Relaxed surfaces of In7P5S3 (R3m)

Miller indices refer to the conventional cell with roughly a = 8.0 Å, c = 19.7 Å. A slab's termination, or an adsorbate's site, needn't be the most stable one. Unless it was free, the lattice is the bulk crystal's, which may come from another functional.

A (10-14) slab (21 In, 15 P and 9 S atoms), relaxed in r2SCAN+rVV10 with the first 15 atoms held:
45
Lattice="8.2221 0 0 0 11.5911 0 0 0 24.93" pbc="T T F"
In 4.111 0.008 11.272
P 2.08 4.386 11.255
P 6.142 4.386 11.255
In 0 5.791 11.342
S 2.033 10.174 11.314
S 6.19 10.174 11.314
In 4.111 5.926 11.45
S 0 1.466 13.333
In 2.03 2.961 13.34
In 6.192 2.961 13.34
P 0 7.336 13.321
In 2.205 8.63 13.344
In 6.017 8.63 13.344
P 4.111 1.483 13.355
P 4.111 7.054 13.675
P 1.994 10.004 6.999
P 6.228 10.004 6.999
S 2.136 4.402 7.248
S 6.086 4.402 7.248
In 4.111 11.179 7.567
In 0 5.362 7.654
In 0 11.329 7.861
In 1.953 2.846 9.142
In 6.269 2.846 9.142
P 4.111 1.489 9.213
In 2.108 8.726 9.172
In 6.114 8.726 9.172
S 4.111 7.214 9.277
P 0 7.298 9.299
P 0 1.381 9.695
S 2.109 4.463 15.396
S 6.113 4.463 15.396
In 0 5.893 15.403
P 2.064 10.21 15.38
P 6.158 10.21 15.38
In 0 0.09 15.5
In 4.111 0.107 15.53
In 2.034 2.625 17.046
In 6.188 2.625 17.046
In 2.057 8.374 17.096
In 6.165 8.374 17.096
P 0 1.379 17.736
P 4.111 1.443 17.734
P 0 7.011 17.701
S 4.111 7.659 18.171

A (11-20) slab (21 In, 15 P and 9 S atoms), relaxed in r2SCAN+rVV10:
45
Lattice="8.1701 0 0 -0.1044 11.5906 0 0 0 26.7217" pbc="T T F"
P 0.019 4.478 6.902
S 4.036 4.354 7.257
In 1.913 3.133 7.793
In 6.206 3.312 7.762
P 2.029 7.394 9.009
P 6.107 7.409 8.996
In -0.023 5.951 9.113
P 1.715 1.134 9.231
S 6.176 1.376 9.317
In 4.076 6.001 9.366
In 3.964 0.27 9.694
In 1.968 2.766 11.248
P 0.03 4.396 11.225
In 1.967 8.543 11.225
S 4.031 4.252 11.293
In 6.186 8.377 11.322
P 4.109 9.983 11.3
S -0.05 10.08 11.263
In 6.154 2.948 11.406
P 6.153 1.339 13.361
P 2.072 1.356 13.361
In 8.063 5.846 13.361
P 5.829 6.958 13.361
S 2.044 7.182 13.361
In -0.052 11.405 13.361
In 3.996 11.426 13.361
In 6.154 2.948 15.316
S 4.031 4.252 15.429
In 6.186 8.377 15.399
P 4.109 9.983 15.422
In 1.968 2.766 15.473
P 0.03 4.396 15.497
In 1.967 8.543 15.497
S -0.05 10.08 15.458
In 3.964 0.27 17.028
S 6.176 1.376 17.404
In 4.076 6.001 17.356
P 1.715 1.134 17.491
In -0.023 5.951 17.609
P 2.029 7.394 17.713
P 6.107 7.409 17.726
In 1.913 3.133 18.928
In 6.206 3.312 18.96
S 4.036 4.354 19.465
P 0.019 4.478 19.82

A (01-12) slab (14 In, 10 P and 6 S atoms), relaxed in r2SCAN+rVV10 with the first 11 atoms held:
30
Lattice="8.1701 0 0 0 8.2221 0 0 0 25.81" pbc="T T F"
P 4.074 2.031 11.427
S 8.1 2.033 11.419
P 4.074 6.191 11.427
S 8.1 6.19 11.419
In 3.974 4.111 12.832
In 8.129 4.111 12.845
In 3.865 0 12.965
P 1.629 0 14.074
S 6.055 0 14.284
P 6.032 4.111 14.301
P 1.981 4.111 14.359
In 8.1 4.111 8.223
P 1.072 0 8.386
P 7 0 8.385
P 5.758 4.111 8.355
S 2.224 4.111 8.644
In 6.114 1.939 9.854
In 6.114 6.283 9.854
In 1.972 1.791 10.018
In 1.972 6.431 10.018
In 1.858 1.904 15.687
In 1.858 6.318 15.687
In 6.1 2.072 15.794
In 6.1 6.15 15.794
S 3.952 2.099 17.147
S 3.952 6.123 17.147
P 8.12 2.34 17.363
P 8.12 5.882 17.363
In 7.762 0 17.9
In 4.849 0 18.266
